Relaxed point defects in Y2Si3O3N4 (P-421m)

Each is one defect in a periodic cell, named by the atoms that it adds and removes. Nearby atoms may have rearranged, and its site needn't be the most stable one. Unless it was free, the lattice is the bulk crystal's, which may come from another functional.

One interstitial O atom (N32O25Si24Y16, charge -1, atomic moments summing to 0.8 μB), loosely relaxed in r2SCAN:
97
Lattice="-7.592 -7.592 0 7.592 -7.592 0 0 -7.592 9.8049" pbc="T T T"
Si 7.553 -7.611 0.001
O -5.213 -6.178 0.062
Si -4.888 -8.707 0.28
Si 2.697 -8.686 0.275
Si -2.707 -6.518 0.265
Si 4.892 -6.499 0.278
O -3.655 -7.748 0.931
O 3.742 -7.541 0.916
N -1.313 -14.679 1.049
N -3.169 -12.647 1.008
N -4.442 -10.166 1.013
N 3.29 -10.072 1.044
N -6.345 -8.23 1.004
N 1.25 -8.221 1.006
N -1.239 -6.935 0.997
N -3.228 -5.063 0.969
O 0.883 -12.262 1.417
O -1.055 -10.341 1.38
O 1.018 -4.824 1.367
O -0.993 -2.829 1.365
Y 2.466 -13.895 2.355
Y -1.284 -12.67 2.432
Y -6.305 -10.121 2.436
Y 1.28 -10.109 2.432
Y -1.287 -5.094 2.434
Y -2.503 -8.908 2.515
Y 5.074 -8.883 2.461
Y 2.504 -6.306 2.503
O -4.798 -8.619 3.533
O -2.778 -6.598 3.531
O -2.824 -14.183 3.554
O 2.787 -8.574 3.554
N -0.585 -16.47 3.89
N 0.56 -13.916 3.86
N -5.068 -11.988 3.914
N 2.522 -11.97 3.863
N -2.518 -10.825 3.92
N 5.07 -10.818 3.886
N -0.579 -8.878 3.918
N 0.584 -6.331 3.908
O 0.002 -11.394 4.016
O 0 -3.812 4.018
Si 1.11 -12.508 4.612
Si 6.488 -10.297 4.638
Si -1.092 -10.306 4.659
Si 1.099 -4.91 4.665
Si -0.002 -15.186 4.891
Si -3.801 -11.396 4.933
Si 3.788 -11.397 4.891
Si -0.001 -7.599 4.93
Si 2.687 -16.29 5.168
Si -2.712 -14.082 5.188
Si 4.896 -14.085 5.167
Si 2.686 -8.684 5.189
O -3.817 -15.172 5.83
O 3.81 -15.205 5.788
N 1.279 -15.738 5.911
N -1.278 -14.606 5.908
N 4.353 -12.673 5.914
N -4.388 -10.115 5.924
N 3.211 -10.118 5.907
N 1.263 -8.189 5.947
N -1.279 -7.007 5.926
N -3.21 -12.66 5.95
O -1.009 -17.986 6.272
O -6.605 -12.395 6.291
O 1.01 -12.408 6.251
O -0.984 -10.411 6.29
Y -1.273 -12.696 7.338
Y 1.301 -10.118 7.345
Y 1.274 -17.7 7.375
Y -2.515 -16.482 7.376
Y 2.517 -13.914 7.359
Y 6.307 -12.67 7.37
Y -2.513 -8.885 7.379
Y -5.071 -13.884 7.498
O -4.789 -16.211 8.445
O 2.816 -16.162 8.448
O -2.784 -14.208 8.432
O 4.79 -14.206 8.45
N 2.44 -19.286 8.73
N 0.375 -21.45 8.771
N -2.543 -18.377 8.788
N -0.612 -16.449 8.792
N 0.605 -13.932 8.779
N 2.537 -12.001 8.782
N -2.502 -10.818 8.774
N -0.581 -8.89 8.782
O -0.027 -18.984 8.942
O 0.015 -11.411 8.914
Si -1.112 -17.882 9.544
Si 1.119 -12.516 9.536
Si -1.088 -10.31 9.536
Si 1.163 -20.112 9.59
Si 3.782 -18.928 9.77
Si -0.004 -15.187 9.797
Si 3.794 -11.395 9.801

One interstitial N atom (N33O24Si24Y16, charge +1), loosely relaxed in r2SCAN:
97
Lattice="-7.592 -7.592 0 7.592 -7.592 0 0 -7.592 9.8049" pbc="T T T"
Si 3.801 -11.364 0.027
Si -4.799 -8.727 0.175
Si 2.714 -8.695 0.285
Si -2.67 -6.52 0.264
Si 4.87 -6.457 0.279
N -6.159 -7.826 0.778
O -3.642 -7.756 0.881
O 3.775 -7.551 0.906
N -1.301 -14.598 1.034
N -3.205 -12.621 1.023
N -4.6 -10.182 0.953
N 1.276 -8.201 1.014
N -1.227 -6.97 1.013
N -3.245 -5.107 1.002
N 3.292 -10.08 1.069
O -1.084 -10.334 1.388
O 1.01 -4.851 1.371
O -0.931 -2.791 1.373
O 0.888 -12.197 1.455
Y 2.535 -13.793 2.394
Y -1.275 -5.107 2.428
Y -1.327 -12.616 2.469
Y -6.23 -10.231 2.543
Y 1.286 -10.06 2.483
Y 5.066 -8.89 2.476
Y 2.487 -6.326 2.503
Y -2.473 -8.856 2.55
O -2.827 -14.17 3.534
O -4.791 -8.656 3.529
O -2.786 -6.601 3.525
O 2.786 -8.561 3.557
N -0.54 -16.484 3.866
N 0.605 -13.917 3.851
N -5.104 -11.922 3.92
N 2.512 -11.938 3.851
N -2.519 -10.826 3.92
N 5.061 -10.788 3.869
N 0.619 -6.345 3.935
O -0.004 -11.386 4.034
N -0.593 -8.865 3.955
O -0.036 -3.854 4.04
Si 1.11 -12.501 4.611
Si 6.485 -10.29 4.62
Si -1.101 -10.304 4.683
Si 1.091 -4.917 4.695
Si 0.019 -15.186 4.871
Si -3.8 -11.386 4.942
Si 3.781 -11.373 4.867
Si 0.008 -7.591 4.963
Si 2.695 -16.298 5.17
Si -2.704 -14.081 5.167
Si 4.894 -14.087 5.16
Si 2.688 -8.679 5.194
O -3.787 -15.188 5.813
O 3.808 -15.199 5.782
N 1.275 -15.771 5.909
N -1.262 -14.59 5.876
N -3.245 -12.678 5.944
N 4.348 -12.658 5.88
N 3.209 -10.12 5.897
N -1.275 -6.967 5.941
N -4.359 -10.107 5.955
N 1.275 -8.181 5.973
O 1.015 -12.406 6.249
O -1.033 -17.989 6.26
O -6.607 -12.385 6.324
O -1 -10.417 6.312
Y 2.476 -13.934 7.342
Y -1.259 -12.706 7.329
Y 6.185 -12.579 7.266
Y 1.33 -10.161 7.319
Y 1.279 -17.699 7.366
Y -2.496 -16.474 7.351
Y -5.007 -13.887 7.443
Y -2.545 -8.921 7.378
O -4.718 -16.278 8.358
O -2.772 -14.197 8.432
O 4.834 -14.165 8.45
O 2.827 -16.181 8.453
N 2.454 -19.389 8.824
N -2.592 -18.34 8.806
N -0.562 -16.49 8.791
N 0.571 -13.94 8.765
N 2.529 -12.061 8.761
N -2.507 -10.825 8.814
N -0.565 -8.892 8.802
O -0.126 -19.065 8.944
N -6.895 -13.907 8.925
O 0.024 -11.409 8.912
Si 1.105 -12.536 9.535
Si -1.078 -10.327 9.549
Si -1.154 -17.874 9.558
Si 1.104 -19.967 9.653
Si 0.011 -15.204 9.798
Si 7.452 -15.205 9.793
N -5.652 -14.205 9.795
Si 3.742 -11.41 9.782

One interstitial N atom (N33O24Si24Y16, charge +3), loosely relaxed in r2SCAN:
97
Lattice="-7.592 -7.592 0 7.592 -7.592 0 0 -7.592 9.8049" pbc="T T T"
Si 0.03 -15.142 0.059
Si -2.611 -6.489 0.235
Si 4.89 -6.487 0.249
Si -4.868 -8.668 0.285
Si 2.736 -8.694 0.259
O -3.666 -7.64 0.846
O 3.809 -7.583 0.89
N 4.295 -5.063 0.942
N -1.274 -14.538 1.025
N -4.395 -10.115 0.992
N 3.237 -10.116 1.015
N 1.305 -8.174 0.989
N -1.2 -6.987 0.997
N -3.172 -5.084 0.989
N -6.243 -8.071 1.059
O 1.09 -12.347 1.383
O -1.018 -10.369 1.355
O 1.02 -4.797 1.353
O -0.986 -2.797 1.406
Y 2.767 -13.799 2.294
Y -1.573 -12.43 2.343
Y 1.255 -10.051 2.323
Y 5.095 -8.799 2.418
Y -1.174 -5.141 2.381
Y -6.25 -10.092 2.454
Y -2.469 -8.843 2.512
Y 2.462 -6.316 2.466
O -2.868 -14.225 3.524
N -0.079 -13.871 3.467
O -4.685 -8.639 3.546
O 2.689 -8.551 3.472
O -2.686 -6.592 3.529
N 0.92 -14.298 3.72
N -0.528 -16.465 3.833
N -5.111 -11.889 3.908
N -2.444 -10.896 3.926
N 4.958 -10.635 3.877
N -0.557 -8.869 3.909
N 0.574 -6.304 3.906
N 2.637 -12.349 3.955
O -0.103 -3.849 4.041
O 0.178 -11.338 4.085
Si 6.439 -10.28 4.523
Si -1.041 -10.295 4.667
Si 1.079 -4.877 4.658
Si 3.873 -11.501 4.807
Si -3.783 -11.432 4.924
Si 0.006 -7.579 4.926
Si 1.501 -11.73 5.002
Si 2.573 -8.736 5.083
Si 2.772 -16.286 5.173
Si -2.733 -14.219 5.155
Si 4.967 -14.069 5.172
Si -0.234 -15.843 5.41
N 2.606 -10.405 5.562
O -3.687 -15.534 5.733
O 3.767 -15.077 5.782
N -1.284 -14.647 5.949
N -3.312 -12.809 5.899
N 4.653 -12.555 5.879
N -4.241 -10.097 5.942
N 1.337 -15.821 5.966
N 1.31 -8.058 5.962
N -1.27 -7.093 5.969
O -0.908 -17.458 6.134
O 0.953 -12.433 6.339
O -6.632 -12.333 6.294
O -0.953 -10.39 6.301
Y -1.271 -12.664 7.293
Y 1.476 -17.775 7.414
Y -5.086 -13.916 7.36
Y 2.466 -13.91 7.367
Y 6.383 -12.822 7.432
Y -2.494 -8.857 7.381
Y 1.181 -9.953 7.517
Y -2.482 -16.354 7.562
O -4.776 -16.161 8.437
O 2.846 -16.188 8.433
O -2.746 -14.181 8.415
O 4.799 -14.198 8.424
N 2.491 -11.891 8.717
N -2.506 -18.375 8.762
N -0.54 -16.449 8.791
N -6.985 -13.901 8.807
N 0.628 -13.907 8.773
N -5.041 -11.966 8.781
N -2.51 -10.779 8.792
O 0.026 -18.98 8.922
O -0.037 -11.403 8.933
N -0.535 -8.857 8.864
Si -1.079 -17.874 9.513
Si 1.115 -12.468 9.517
Si 1.137 -20.074 9.559
Si -1.105 -10.284 9.582
Si 3.765 -11.354 9.738
Si 0.054 -15.173 9.785
Si -3.767 -11.377 9.795

One interstitial N atom (N33O24Si24Y16, charge -1), loosely relaxed in r2SCAN:
97
Lattice="-7.592 -7.592 0 7.592 -7.592 0 0 -7.592 9.8049" pbc="T T T"
Si 3.755 -11.387 0.029
Si -7.563 -7.585 0.018
Si 3.742 -3.826 0.007
Si -2.692 -6.373 0.192
N -1.1 -5.423 0.182
Si -4.83 -8.695 0.274
Si 2.749 -8.719 0.273
Si 4.919 -6.476 0.282
N -1.137 -6.848 0.836
O -3.611 -7.698 0.862
O 3.785 -7.556 0.901
N -1.252 -14.592 1.034
N -3.186 -12.65 1.036
N -4.381 -10.134 1.043
N 1.27 -8.316 0.97
N -6.247 -8.128 1.017
N -3.542 -5.168 1.042
N 3.309 -10.093 1.073
O 0.96 -12.341 1.372
O -1.055 -10.379 1.366
O 1.119 -4.782 1.417
O -0.938 -2.757 1.379
Y 2.535 -13.919 2.441
Y -6.279 -10.119 2.413
Y 1.319 -10.127 2.438
Y -1.295 -5.021 2.377
Y -1.271 -12.678 2.455
Y -2.568 -8.974 2.533
Y 5.106 -8.862 2.468
Y 2.545 -6.248 2.479
O 2.816 -8.582 3.524
O -2.784 -6.645 3.51
O -2.774 -14.159 3.571
O -4.771 -8.636 3.551
N 5.089 -10.813 3.849
N -0.598 -16.444 3.907
N 0.581 -13.913 3.908
N -5.05 -11.971 3.926
N 2.535 -11.973 3.873
N -2.504 -10.839 3.93
N -0.584 -8.877 3.886
N 0.604 -6.324 3.889
O 0.024 -11.385 4.021
O 0.022 -3.783 4.003
Si 1.124 -12.498 4.642
Si 6.495 -10.289 4.628
Si 1.101 -4.899 4.637
Si -1.077 -10.296 4.665
Si 0.004 -15.185 4.929
Si 3.82 -11.392 4.866
Si 0.013 -7.6 4.894
Si -3.782 -11.402 4.952
Si 4.919 -14.103 5.14
Si 2.707 -16.299 5.191
Si -2.673 -14.072 5.211
Si 2.71 -8.69 5.155
O -3.797 -15.178 5.795
O 3.813 -15.189 5.793
N 1.279 -15.799 5.917
N 4.415 -12.665 5.872
N -4.355 -10.118 5.949
N 3.255 -10.113 5.889
N 1.286 -8.19 5.906
N -1.258 -7.018 5.91
N -1.263 -14.611 5.96
N -3.219 -12.668 5.972
O -1.014 -18.006 6.261
O -6.606 -12.381 6.272
O 1.061 -12.373 6.27
O -0.983 -10.377 6.292
Y 6.296 -12.679 7.308
Y 1.337 -10.136 7.336
Y 1.299 -17.71 7.353
Y -2.551 -16.497 7.359
Y -5.087 -13.89 7.37
Y 2.578 -13.837 7.393
Y -2.499 -8.902 7.393
Y -1.307 -12.727 7.497
O -4.794 -16.228 8.438
O 2.884 -16.237 8.448
O -2.934 -14.232 8.383
O 4.823 -14.163 8.45
N 0.804 -14.056 8.736
N 2.459 -19.436 8.772
N -2.581 -18.412 8.782
N -0.629 -16.499 8.765
N -6.964 -13.909 8.809
N 2.465 -12.006 8.841
O 0.092 -11.287 8.841
N -2.51 -10.853 8.844
N -0.616 -8.837 8.826
O -0.072 -19.015 8.909
Si 1.085 -20.054 9.545
Si -1.162 -17.907 9.536
Si -1.076 -10.298 9.545
Si 0.95 -12.564 9.573
Si 0.106 -15.276 9.694

One interstitial N atom (N33O24Si24Y16, charge -3), loosely relaxed in r2SCAN:
97
Lattice="-7.592 -7.592 0 7.592 -7.592 0 0 -7.592 9.8049" pbc="T T T"
Si 2.678 -8.706 0.202
Si -2.742 -6.534 0.23
Si 4.887 -6.5 0.232
Si -4.949 -8.743 0.301
N 3.177 -10.137 0.949
N 1.247 -8.21 0.949
O -3.826 -7.629 0.883
O 3.775 -7.606 0.852
N -1.308 -7.059 0.947
N -1.291 -14.609 0.983
N -3.217 -12.674 0.98
N -4.391 -10.147 1.045
N -6.35 -8.178 1.045
N -3.281 -5.106 0.951
O 0.993 -12.372 1.315
O -0.986 -10.388 1.316
O 0.994 -4.877 1.332
O -1.079 -2.807 1.334
Y -1.298 -12.684 2.421
Y 1.283 -10.103 2.356
Y -1.31 -5.092 2.377
Y 2.489 -13.934 2.458
Y -2.55 -8.899 2.464
Y 5.072 -8.889 2.484
Y 2.502 -6.307 2.482
Y -6.33 -10.132 2.658
O -2.83 -14.212 3.525
O 2.74 -8.653 3.52
O -4.697 -8.493 3.479
O -2.772 -6.567 3.495
N 0.438 -13.852 3.827
N -2.467 -10.939 3.831
N -0.694 -16.397 3.901
N -5.01 -12.067 3.897
N 2.535 -12.066 3.886
N 4.963 -10.687 3.89
N -0.676 -8.851 3.886
N 0.721 -6.431 3.899
N -0.187 -3.989 3.907
O 0.077 -11.309 3.962
Si 1.077 -12.494 4.607
Si -1.106 -10.308 4.608
Si 6.501 -10.332 4.58
Si 1.063 -4.89 4.58
Si -0.026 -15.147 4.904
Si -3.761 -11.408 4.905
Si 3.78 -11.396 4.886
O -6.207 -9.991 4.876
Si -0.004 -7.608 4.888
Si 2.596 -16.38 5.112
Si 4.885 -14.096 5.135
Si -2.729 -14.112 5.159
Si 2.644 -8.746 5.156
O 3.805 -15.188 5.746
O -3.841 -15.224 5.763
N 1.351 -15.433 5.929
N -1.318 -14.612 5.932
N -3.227 -12.7 5.933
N 4.394 -12.659 5.888
N 3.15 -10.16 5.922
N -4.062 -10.04 5.937
N 1.226 -8.251 5.923
N -1.265 -6.985 5.885
O 0.95 -12.369 6.238
O -0.984 -10.433 6.239
O -1.069 -17.989 6.253
O -6.595 -12.453 6.254
Y 1.27 -17.718 7.112
Y -2.533 -16.515 7.325
Y -5.128 -13.917 7.326
Y 2.503 -13.923 7.282
Y -1.31 -12.697 7.316
Y 6.304 -12.677 7.252
Y 1.259 -10.137 7.341
Y -2.541 -8.89 7.289
O 2.799 -16.182 8.384
O -2.854 -14.236 8.404
O 4.798 -14.184 8.405
O -4.852 -16.234 8.464
N -0.595 -16.474 8.719
N 0.564 -13.925 8.746
N -5.092 -11.98 8.718
N -2.556 -18.382 8.781
N -7.004 -13.941 8.78
N 2.497 -11.955 8.774
N -2.538 -10.829 8.751
N -0.568 -8.893 8.777
O -0.029 -19.004 8.852
O -0.037 -11.426 8.907
Si 1.087 -20.086 9.484
Si -1.108 -17.886 9.485
Si 1.092 -12.519 9.513
Si -1.13 -10.3 9.515
Si -0.021 -15.207 9.739
Si -3.826 -11.409 9.741
Si 3.771 -11.392 9.8
Si -0.007 -7.616 9.802

One interstitial N atom (N33O24Si24Y16, charge +2, atomic moments summing to 0.7 μB), loosely relaxed in r2SCAN:
97
Lattice="-7.592 -7.592 0 7.592 -7.592 0 0 -7.592 9.8049" pbc="T T T"
Si 0.025 -15.13 0.046
Si -2.623 -6.498 0.24
Si 4.885 -6.498 0.235
Si -4.867 -8.675 0.286
Si 2.745 -8.71 0.254
O -3.7 -7.622 0.868
O 3.849 -7.635 0.89
N 4.216 -5.102 0.926
N -1.27 -14.506 1.005
N -4.385 -10.114 1.014
N 3.238 -10.135 1.01
N 1.321 -8.177 0.997
N -6.266 -8.107 1.047
N -1.21 -7.004 1.01
N -3.177 -5.087 0.979
O 1.181 -12.323 1.341
O 1.008 -4.785 1.346
O -1.01 -10.361 1.38
O -0.999 -2.792 1.408
Y -1.679 -12.393 2.348
Y 1.293 -10.11 2.313
Y 2.652 -13.847 2.354
Y 2.465 -6.347 2.436
Y -1.203 -5.118 2.392
Y -6.257 -10.112 2.46
Y 5.099 -8.851 2.474
Y -2.47 -8.808 2.524
N -0.094 -13.671 3.277
O -2.901 -14.244 3.512
O 2.71 -8.598 3.476
O -2.718 -6.574 3.546
O -4.714 -8.625 3.563
N 0.753 -14.299 3.812
N -0.528 -16.511 3.931
N 2.62 -12.256 3.894
N -5.075 -11.913 3.874
N -2.454 -10.865 3.948
N -0.609 -8.821 3.937
N 0.596 -6.31 3.871
N 5.017 -10.67 3.953
O -0.055 -3.847 4.019
O 0.181 -11.268 4.107
Si 1.113 -4.891 4.63
Si -1.053 -10.258 4.683
Si 6.494 -10.317 4.675
Si 3.859 -11.501 4.824
Si -3.787 -11.441 4.928
Si 0.012 -7.544 4.924
Si 1.497 -11.713 4.997
Si 0.004 -15.411 5.103
Si -2.72 -14.219 5.139
Si 2.585 -8.744 5.091
Si 2.778 -16.315 5.194
Si 4.947 -14.071 5.189
N 2.607 -10.402 5.599
O -3.661 -15.54 5.729
O 3.825 -15.158 5.801
N -1.246 -14.613 5.903
N -3.299 -12.816 5.893
N 4.474 -12.621 5.937
N -4.277 -10.136 5.95
N 1.319 -8.049 5.95
N 1.357 -15.822 5.996
N -1.24 -6.99 5.959
O -0.975 -17.97 6.304
O 0.956 -12.457 6.317
O -6.568 -12.376 6.265
O -0.959 -10.371 6.316
Y -5.07 -13.925 7.349
Y -1.271 -12.664 7.29
Y 1.398 -17.767 7.373
Y 2.513 -13.898 7.368
Y 6.363 -12.691 7.363
Y -2.498 -8.856 7.399
Y -2.375 -16.41 7.479
Y 1.188 -9.938 7.528
O -4.762 -16.176 8.441
O 2.845 -16.194 8.431
O -2.717 -14.212 8.413
O 4.786 -14.187 8.412
N -5.029 -11.96 8.736
N 2.473 -11.851 8.71
N -2.503 -18.378 8.8
N -0.525 -16.459 8.807
N -6.964 -13.905 8.793
N 0.639 -13.909 8.785
N -2.514 -10.772 8.788
O 0.03 -18.981 8.946
O -0.048 -11.398 8.929
N -0.554 -8.85 8.862
Si 1.164 -20.077 9.528
Si -1.073 -17.877 9.541
Si 1.108 -12.459 9.512
Si -1.114 -10.279 9.582
Si 3.749 -11.35 9.745
Si 0.06 -15.175 9.8
Si -3.773 -11.391 9.78

One interstitial N atom (N33O24Si24Y16, charge -2, atomic moments summing to 0.8 μB), loosely relaxed in r2SCAN:
97
Lattice="-7.592 -7.592 0 7.592 -7.592 0 0 -7.592 9.8049" pbc="T T T"
Si 2.682 -8.707 0.208
Si -2.74 -6.533 0.221
Si 4.887 -6.502 0.236
Si -4.944 -8.74 0.29
O -3.828 -7.624 0.874
O 3.78 -7.609 0.857
N -1.308 -7.062 0.944
N -3.273 -5.104 0.947
N -1.289 -14.609 0.989
N -3.216 -12.676 0.985
N -4.391 -10.146 1.035
N 3.19 -10.133 0.96
N -6.351 -8.189 1.034
N 1.253 -8.203 0.955
O 0.992 -12.374 1.323
O -0.988 -10.393 1.322
O 0.992 -4.865 1.334
O -1.071 -2.806 1.336
Y -1.296 -12.685 2.422
Y 1.28 -10.105 2.369
Y -1.309 -5.106 2.361
Y 2.494 -13.924 2.452
Y -2.541 -8.889 2.453
Y 5.064 -8.897 2.467
Y 2.494 -6.327 2.466
Y -6.34 -10.16 2.58
O -2.83 -14.227 3.521
O 2.739 -8.654 3.522
O -4.684 -8.471 3.472
O -2.762 -6.556 3.494
N 0.459 -13.865 3.834
N -2.487 -10.919 3.832
N -0.599 -16.448 3.916
N 2.529 -12.052 3.886
N -5.054 -12.02 3.889
N 4.949 -10.65 3.908
N -0.671 -8.856 3.885
N 0.735 -6.448 3.901
N -0.197 -3.999 3.916
O 0.056 -11.325 3.966
Si 1.075 -12.494 4.608
Si 6.484 -10.356 4.593
Si -1.114 -10.309 4.607
Si 1.041 -4.915 4.583
O -6.173 -9.96 4.844
Si -0.017 -15.144 4.909
Si -3.773 -11.418 4.886
Si 3.769 -11.389 4.895
Si -0.002 -7.62 4.893
Si 2.631 -16.321 5.101
Si 4.899 -14.084 5.131
Si -2.734 -14.121 5.155
Si 2.641 -8.747 5.159
O 3.815 -15.183 5.749
O -3.843 -15.227 5.767
N 1.345 -15.477 5.941
N -1.32 -14.625 5.919
N -3.237 -12.702 5.914
N 4.398 -12.653 5.887
N 3.141 -10.161 5.933
N -4.145 -10.057 5.918
N 1.224 -8.253 5.93
N -1.26 -6.984 5.886
O 0.951 -12.382 6.24
O -1.014 -10.43 6.239
O -1.046 -17.991 6.261
O -6.593 -12.436 6.253
Y 1.259 -17.704 7.175
Y -2.54 -16.515 7.331
Y -5.129 -13.923 7.328
Y 2.511 -13.91 7.303
Y -1.309 -12.696 7.311
Y 6.308 -12.675 7.267
Y 1.255 -10.133 7.34
Y -2.529 -8.878 7.309
O 2.799 -16.188 8.388
O -2.847 -14.23 8.395
O 4.793 -14.19 8.408
O -4.845 -16.232 8.454
N -0.587 -16.479 8.721
N 0.565 -13.925 8.746
N -5.096 -11.97 8.722
N -2.541 -10.825 8.746
N -2.551 -18.389 8.783
N -7.006 -13.936 8.784
N 2.5 -11.964 8.773
N -0.585 -8.886 8.774
O -0.023 -19 8.856
O -0.036 -11.422 8.905
Si 1.088 -20.084 9.492
Si -1.107 -17.888 9.492
Si 1.089 -12.516 9.511
Si -1.131 -10.299 9.513
Si -0.018 -15.208 9.741
Si -3.824 -11.406 9.743
Si 3.773 -11.396 9.8
Si -0.01 -7.615 9.801

One interstitial Y atom (N32O24Si24Y17, charge +3), loosely relaxed in r2SCAN:
97
Lattice="-7.592 -7.592 0 7.592 -7.592 0 0 -7.592 9.8049" pbc="T T T"
Si -4.797 -8.655 0.183
Si 4.891 -6.558 0.221
Si -2.666 -6.478 0.231
Si 2.689 -8.75 0.273
N -6.393 -8.518 0.687
N -1.208 -14.659 0.889
N -4.097 -10.018 0.936
O 3.86 -7.7 0.896
O -3.952 -7.38 0.907
N 4.295 -5.129 0.93
N 3.149 -10.207 1.043
N 1.302 -8.142 1.029
N -1.293 -7.105 0.989
N -2.985 -4.977 0.962
O 1.057 -4.842 1.337
O -1.073 -2.731 1.326
O 1.059 -12.787 1.395
O -0.998 -10.382 1.366
Y -5.911 -10.436 2.309
Y 0.38 -15.041 2.41
Y -1.679 -12.343 2.434
Y -2.49 -8.743 2.412
Y -1.1 -5.088 2.393
Y 3.046 -13.107 2.471
Y 1.178 -9.941 2.527
Y 4.935 -9.077 2.465
Y 2.513 -6.408 2.455
O -2.705 -14.117 3.512
O -5.078 -8.66 3.49
O 2.819 -8.576 3.537
O -2.76 -6.504 3.496
N -5.003 -12.04 3.84
N -2.591 -10.693 3.832
N 5.136 -10.886 3.904
N -0.574 -8.84 3.859
N 0.568 -6.291 3.869
O 0.136 -3.694 3.95
N -0.635 -16.327 3.972
N 2.437 -11.622 3.993
O -0.123 -11.428 3.986
N 0.779 -13.896 4.188
Si 6.565 -10.275 4.618
Si -1.149 -10.239 4.615
Si 1.14 -4.888 4.618
Si 1.081 -12.344 4.721
Si -3.801 -11.359 4.892
Si -0.006 -7.57 4.901
Si 3.837 -11.292 5.006
Si 2.599 -16.297 5.14
Si 0.01 -15.146 5.174
Si 4.876 -14.06 5.152
Si -2.662 -14.03 5.157
Si 2.731 -8.658 5.189
O 3.752 -15.192 5.657
O -3.806 -15.086 5.738
N 4.285 -12.675 5.918
N -3.156 -12.594 5.881
N -4.435 -10.117 5.875
N 1.271 -8.199 5.884
N -1.295 -6.982 5.883
N -1.307 -14.56 6.027
N 3.376 -9.994 6
N 1.268 -15.811 6.072
O -0.934 -18.003 6.241
O -6.543 -12.379 6.242
O -1.08 -10.364 6.226
O 0.973 -12.206 6.341
Y -2.465 -16.445 7.349
Y -5.024 -13.877 7.328
Y 2.509 -13.886 7.335
Y 6.323 -12.677 7.314
Y -1.323 -12.587 7.341
Y -2.601 -8.91 7.287
Y 1.308 -17.746 7.369
Y 1.301 -10.065 7.367
O -4.645 -16.119 8.373
O -2.766 -14.154 8.42
O 4.759 -14.221 8.401
O 2.802 -16.257 8.456
N -7.009 -13.963 8.642
N -0.676 -8.926 8.576
N -2.421 -18.498 8.71
N -2.567 -10.776 8.723
N -0.514 -16.508 8.778
N 0.621 -13.92 8.781
N 2.501 -11.861 8.757
N -5.028 -12.108 8.853
O -0.035 -11.399 8.947
O 0.071 -19.052 9.018
Si 1.126 -20.231 9.548
Si -1.051 -17.918 9.518
Si 1.115 -12.484 9.488
Si -1.146 -10.277 9.489
Si -0.027 -7.696 9.489
Si -3.77 -11.383 9.75
Si 3.857 -11.384 9.691
Si 0.028 -15.207 9.773

One interstitial Y atom (N32O24Si24Y17, charge +2, atomic moments summing to 0.8 μB), loosely relaxed in r2SCAN:
97
Lattice="-7.592 -7.592 0 7.592 -7.592 0 0 -7.592 9.8049" pbc="T T T"
Si -4.807 -8.676 0.178
Si -2.681 -6.466 0.243
Si 4.885 -6.533 0.208
Si 2.699 -8.726 0.269
N -6.411 -8.547 0.648
N -1.207 -14.598 0.848
N -4.134 -10.042 0.947
O 3.857 -7.667 0.895
O -3.914 -7.441 0.883
N 4.299 -5.112 0.937
N 3.173 -10.159 1.044
N 1.299 -8.139 1.017
N -1.285 -7.064 0.986
N -3.063 -5.003 1.005
O -1.011 -10.365 1.338
O 1.043 -4.828 1.336
O -1.073 -2.727 1.33
O 0.938 -12.585 1.405
Y -5.946 -10.419 2.324
Y 0.376 -15.048 2.396
Y -1.58 -12.377 2.369
Y -2.473 -8.766 2.396
Y 2.5 -6.401 2.444
Y -1.182 -5.071 2.412
Y 1.225 -10.018 2.489
Y 4.965 -9.041 2.486
Y 2.924 -13.363 2.559
O -2.662 -14.128 3.507
O -5.034 -8.665 3.505
O 2.828 -8.573 3.534
O -2.725 -6.565 3.514
N -5.009 -12.045 3.835
N -2.579 -10.713 3.811
N 5.15 -10.858 3.914
N -0.555 -8.859 3.856
N 0.57 -6.304 3.869
N -0.605 -16.344 4.011
N 2.444 -11.632 3.975
O -0.122 -11.447 3.991
O 0.126 -3.714 3.961
N 0.805 -13.899 4.219
Si -1.146 -10.254 4.604
Si 6.575 -10.277 4.638
Si 1.14 -4.902 4.615
Si 1.098 -12.338 4.727
Si -3.79 -11.371 4.87
Si 0.004 -7.586 4.898
Si 3.839 -11.302 4.972
Si 2.615 -16.306 5.152
Si 0.028 -15.15 5.184
Si 4.896 -14.081 5.161
Si -2.641 -14.033 5.152
Si 2.736 -8.659 5.184
O 3.764 -15.201 5.68
O -3.792 -15.089 5.734
N 4.303 -12.68 5.897
N -3.15 -12.6 5.872
N -4.42 -10.134 5.873
N 1.283 -8.195 5.89
N -1.278 -6.997 5.898
N -1.293 -14.559 6.037
N 3.373 -10.007 5.985
N 1.285 -15.815 6.086
O -6.532 -12.386 6.241
O -1.091 -10.372 6.22
O -0.925 -18.022 6.262
O 0.982 -12.192 6.348
Y -2.474 -16.44 7.341
Y -5.012 -13.86 7.345
Y 2.513 -13.879 7.333
Y 6.315 -12.669 7.308
Y -1.323 -12.584 7.346
Y -2.608 -8.927 7.293
Y 1.319 -17.751 7.374
Y 1.313 -10.062 7.362
O 2.814 -16.24 8.449
O -4.642 -16.133 8.365
O 4.736 -14.198 8.389
O -2.78 -14.131 8.424
N -0.704 -8.91 8.576
N -2.446 -18.479 8.704
N -6.981 -13.943 8.662
N -2.568 -10.804 8.748
N -0.532 -16.482 8.769
N 0.615 -13.908 8.773
N 2.5 -11.869 8.754
N -5.051 -12.062 8.864
O -0.025 -11.376 8.941
O 0.038 -19.032 8.957
Si -1.069 -17.897 9.493
Si 1.109 -12.475 9.49
Si -1.151 -10.27 9.493
Si -0.033 -7.679 9.478
Si 1.099 -20.178 9.561
Si 3.845 -11.381 9.698
Si 0.022 -15.19 9.773
Si -3.784 -11.387 9.799
